Relaxed structures: P-4m2 InGaSb2(100) [zincblende (110)] on Pnma GdScO3(100)

3 cells of InGaSb2(100) on 2 of GdScO3(100), with [011] along [010]; the film is strained by +1.9% and −0.7% in the plane and −0.2% along its normal. The learned potential PET-MAD placed the film on the substrate, for up to three pairs of terminations. DFT then relaxed up to 6 Å on each side of the interface, with the rest of the substrate held and the rest of the film rigid, and the same atoms of each slab alone.

The strained slab of P-4m2 InGaSb2(100) [zincblende (110)] alone (15 Ga, 15 In and 30 Sb atoms), relaxed in r2SCAN+rVV10:
60
Lattice="0 7.9097 0 -10.9026 0 0 0 0 33.6" pbc="T T F"
Sb -10.739 0.197 6.565
Sb -7.103 2.831 6.563
Sb -3.471 5.469 6.565
Ga -9.603 2.472 7.427
Ga -5.971 5.106 7.427
Ga -2.336 7.744 7.426
In -6.273 1.546 8.965
In -2.639 4.183 8.966
In -9.908 6.819 8.966
Sb -3.466 1.474 9.167
Sb -10.734 4.111 9.167
Sb -7.1 6.747 9.167
Ga -2.6 0.19 11.35
Sb -10.824 0.29 11.274
Ga -9.868 2.827 11.35
Sb -7.189 2.926 11.273
Ga -6.234 5.463 11.35
Sb -3.556 5.563 11.274
Sb -3.455 1.447 13.53
In -6.257 1.513 13.53
Sb -10.723 4.084 13.53
In -2.623 4.149 13.53
Sb -7.089 6.72 13.53
In -9.891 6.786 13.53
Ga -2.612 0.205 15.748
Sb -10.843 0.314 15.747
Ga -9.881 2.841 15.748
Sb -7.209 2.951 15.747
Ga -6.247 5.478 15.748
Sb -3.575 5.587 15.747
Sb -3.455 1.447 17.964
In -6.257 1.513 17.965
Sb -10.723 4.084 17.964
In -2.623 4.149 17.965
Sb -7.089 6.72 17.964
In -9.891 6.786 17.965
Ga -2.612 0.205 20.182
Sb -10.843 0.314 20.182
Ga -9.881 2.841 20.182
Sb -7.209 2.951 20.182
Ga -6.247 5.478 20.182
Sb -3.575 5.587 20.182
Sb -3.455 1.447 22.399
In -6.257 1.513 22.399
Sb -10.723 4.084 22.399
In -2.623 4.149 22.399
Sb -7.089 6.72 22.399
In -9.891 6.786 22.399
Sb -10.863 0.357 24.612
Sb -7.229 2.993 24.612
Sb -3.595 5.63 24.612
Ga -2.636 0.249 24.669
Ga -9.904 2.885 24.669
Ga -6.27 5.522 24.669
In -5.995 1.152 26.294
In -2.361 3.788 26.294
In -9.63 6.425 26.294
Sb -3.322 1.282 27.038
Sb -10.591 3.918 27.038
Sb -6.956 6.555 27.038

The interface (15 Ga, 28 Gd, 15 In, 84 O, 30 Sb and 28 Sc atoms), relaxed in r2SCAN+rVV10:
200
Lattice="0 7.9097 0 -10.9026 0 0 0 0 56" pbc="T T F"
O -7.445 0.139 7.483
O -1.994 0.139 7.483
O -7.445 3.818 7.482
O -1.994 3.818 7.482
O -10.326 1.98 7.929
O -4.874 1.98 7.929
Gd -8.085 5.934 8.162
Gd -2.633 5.934 8.162
Sc -5.626 0.117 8.335
Sc -0.175 0.117 8.335
Sc -5.627 3.841 8.334
Sc -0.176 3.841 8.334
Gd -8.239 1.981 8.476
Gd -2.788 1.981 8.476
O -5.97 5.934 8.501
O -0.519 5.934 8.501
O -9.327 4.501 9.425
O -3.875 4.501 9.425
O -9.326 7.364 9.425
O -3.875 7.364 9.425
O -6.475 0.512 10.079
O -1.024 0.512 10.079
O -6.477 3.441 10.077
O -1.025 3.441 10.077
O -8.901 1.978 10.751
O -3.45 1.978 10.751
Gd -10.753 5.933 10.752
Gd -5.302 5.933 10.752
Sc -8.212 0.018 11.103
Sc -2.761 0.018 11.103
Sc -8.212 3.937 11.104
Sc -2.761 3.937 11.104
O -7.498 5.933 11.346
O -2.046 5.933 11.346
Gd -5.563 1.978 11.494
Gd -0.112 1.978 11.494
O -9.837 4.496 12.257
O -4.386 4.496 12.257
O -9.836 7.369 12.257
O -4.384 7.369 12.257
O -7.136 0.512 12.848
O -1.685 0.512 12.848
O -7.136 3.443 12.848
O -1.685 3.443 12.848
Gd -8.277 5.932 13.603
Gd -2.825 5.932 13.603
O -10.223 1.977 13.662
O -4.771 1.977 13.662
Sc -5.451 0 13.961
Sc 0 0 13.961
Sc -5.451 3.955 13.961
Sc 0 3.955 13.961
Gd -8.077 1.977 14.319
Gd -2.626 1.977 14.319
O -6.131 5.932 14.261
O -0.68 5.932 14.261
O -9.218 4.467 15.075
O -3.767 4.467 15.075
O -9.218 7.398 15.075
O -3.767 7.398 15.075
O -6.492 0.512 15.718
O -1.041 0.512 15.718
O -6.492 3.443 15.718
O -1.041 3.443 15.718
O -8.857 1.977 16.532
O -3.406 1.977 16.532
Gd -10.803 5.932 16.473
Gd -5.352 5.932 16.473
Sc -8.177 0 16.831
Sc -2.726 0 16.831
Sc -8.177 3.955 16.831
Sc -2.726 3.955 16.831
O -7.497 5.932 17.131
O -2.046 5.932 17.131
Gd -5.551 1.977 17.189
Gd -0.1 1.977 17.189
O -9.862 4.467 17.945
O -4.41 4.467 17.945
O -9.862 7.398 17.945
O -4.41 7.398 17.945
O -7.136 0.512 18.588
O -1.685 0.512 18.588
O -7.136 3.443 18.588
O -1.685 3.443 18.588
Gd -8.277 5.932 19.343
Gd -2.825 5.932 19.343
O -10.223 1.977 19.402
O -4.771 1.977 19.402
Sc -5.451 0 19.701
Sc 0 0 19.701
Sc -5.451 3.955 19.701
Sc 0 3.955 19.701
O -6.131 5.932 20.001
O -0.68 5.932 20.001
Gd -8.077 1.977 20.059
Gd -2.626 1.977 20.059
O -9.218 4.467 20.815
O -3.767 4.467 20.815
O -9.218 7.398 20.815
O -3.767 7.398 20.815
O -1.076 0.434 21.44
O -6.498 0.533 21.418
O -1.075 3.392 21.402
O -6.53 3.487 21.416
Gd -5.325 5.919 22.17
Gd -10.823 5.984 22.194
O -3.383 1.931 22.33
O -8.79 2.011 22.336
Sc -2.699 3.944 22.588
Sc -8.159 3.993 22.562
Sc -8.128 7.909 22.593
Sc -2.717 7.88 22.593
Gd -0.098 1.878 22.902
Gd -5.573 2.058 22.901
O -2.071 5.899 22.936
O -7.446 5.959 22.962
O -4.563 4.304 23.499
O -9.934 7.553 23.517
O -9.801 4.559 23.676
O -4.359 7.286 23.79
O -6.941 0.606 24.234
O -1.521 3.326 24.174
O -1.644 0.436 24.355
O -7.119 3.526 24.383
O -10.326 1.985 25.115
O -4.853 1.987 25.12
Gd -8.129 5.77 25.211
Sc -10.836 4.052 25.271
Gd -2.658 6.133 25.26
Sc -5.268 4.01 25.365
Sc -10.675 7.819 25.425
Sc -5.335 7.893 25.399
Gd -8.213 1.934 25.635
Gd -2.722 2.018 25.628
O -0.534 5.945 25.645
O -3.419 4.136 25.992
O -6.006 5.95 26.032
O -8.783 7.661 26.061
O -9.169 4.132 26.438
O -3.561 0.035 26.493
Sb -0.01 0.925 28.288
Sb -6.747 2.959 28.341
In -5.813 5.658 28.378
In -9.518 3.437 28.498
Sb -3.033 5.523 28.54
In -2.744 0.305 28.678
Sb -7.183 7.325 30.315
Ga -9.915 7.473 30.407
Sb -10.724 4.892 30.555
Ga -6.164 1.894 30.675
Sb -3.543 2.07 30.672
Ga -2.482 4.54 30.826
In -9.8 3.35 32.739
In -6.26 5.955 32.659
Sb -10.592 0.628 32.767
In -2.488 0.602 32.802
Sb -7.019 3.215 32.801
Sb -3.429 5.857 32.876
Ga -6.149 1.971 34.99
Sb -3.478 2.08 34.989
Ga -2.515 4.607 34.99
Sb -10.746 4.717 34.989
Ga -9.784 7.244 34.99
Sb -7.112 7.353 34.989
Sb -10.626 0.577 37.207
In -2.526 0.642 37.207
Sb -6.992 3.213 37.207
In -9.794 3.279 37.207
Sb -3.358 5.85 37.207
In -6.16 5.915 37.207
Ga -6.149 1.971 39.425
Sb -3.478 2.08 39.424
Ga -2.515 4.607 39.425
Sb -10.746 4.717 39.424
Ga -9.784 7.244 39.425
Sb -7.112 7.353 39.424
Sb -10.626 0.577 41.642
In -2.526 0.642 41.642
Sb -6.992 3.213 41.642
In -9.794 3.279 41.642
Sb -3.358 5.85 41.642
In -6.16 5.915 41.642
Ga -6.149 1.971 43.859
Sb -3.478 2.08 43.859
Ga -2.515 4.607 43.859
Sb -10.746 4.717 43.859
Ga -9.784 7.244 43.859
Sb -7.112 7.353 43.859
Sb -10.661 0.622 46.022
Sb -7.027 3.259 46.022
Sb -3.393 5.895 46.022
In -2.572 0.701 46.177
In -9.841 3.338 46.177
In -6.207 5.974 46.177
Ga -5.897 1.617 47.744
Ga -2.263 4.254 47.744
Ga -9.532 6.89 47.744
Sb -3.387 1.969 48.592
Sb -10.656 4.606 48.592
Sb -7.022 7.242 48.592

The strained slab of P-4m2 InGaSb2(100) [zincblende (110)] alone (15 Ga, 15 In and 30 Sb atoms), relaxed in r2SCAN+rVV10:
60
Lattice="0 7.9097 0 -10.9026 0 0 0 0 33.6" pbc="T T F"
Sb -10.463 0.347 6.583
Sb -6.829 2.984 6.583
Sb -3.195 5.62 6.582
In -2.244 0.232 7.304
In -9.512 2.869 7.304
In -5.878 5.506 7.304
Ga -6.147 1.973 8.949
Ga -2.513 4.609 8.949
Ga -9.781 7.246 8.949
Sb -3.468 2.073 8.989
Sb -10.736 4.71 8.989
Sb -7.102 7.347 8.989
Sb -10.6 0.521 11.207
In -2.508 0.599 11.205
In -9.777 3.236 11.205
Sb -6.966 3.158 11.207
Sb -3.331 5.794 11.207
In -6.142 5.873 11.205
Ga -6.125 1.929 13.423
Sb -3.453 2.038 13.422
Ga -2.49 4.566 13.423
Sb -10.721 4.675 13.422
Ga -9.759 7.202 13.423
Sb -7.087 7.312 13.422
Sb -10.601 0.535 15.64
In -2.501 0.6 15.64
In -9.769 3.237 15.64
Sb -6.967 3.172 15.64
Sb -3.333 5.808 15.64
In -6.135 5.874 15.64
Ga -6.125 1.929 17.857
Sb -3.453 2.038 17.857
Ga -2.49 4.566 17.857
Sb -10.721 4.675 17.857
Ga -9.759 7.202 17.857
Sb -7.087 7.312 17.857
Sb -10.601 0.535 20.074
In -2.501 0.6 20.075
In -9.769 3.237 20.075
Sb -6.967 3.172 20.074
Sb -3.333 5.808 20.074
In -6.135 5.874 20.075
Ga -6.125 1.929 22.292
Sb -3.453 2.038 22.292
Ga -2.49 4.566 22.292
Sb -10.721 4.675 22.292
Ga -9.759 7.202 22.292
Sb -7.087 7.312 22.292
Sb -10.636 0.58 24.455
Sb -7.002 3.217 24.455
Sb -3.368 5.853 24.455
In -2.548 0.659 24.61
In -9.816 3.296 24.61
In -6.182 5.932 24.61
Ga -5.873 1.576 26.177
Ga -2.239 4.212 26.177
Ga -9.507 6.849 26.177
Sb -3.363 1.927 27.025
Sb -10.631 4.564 27.025
Sb -6.997 7.2 27.025
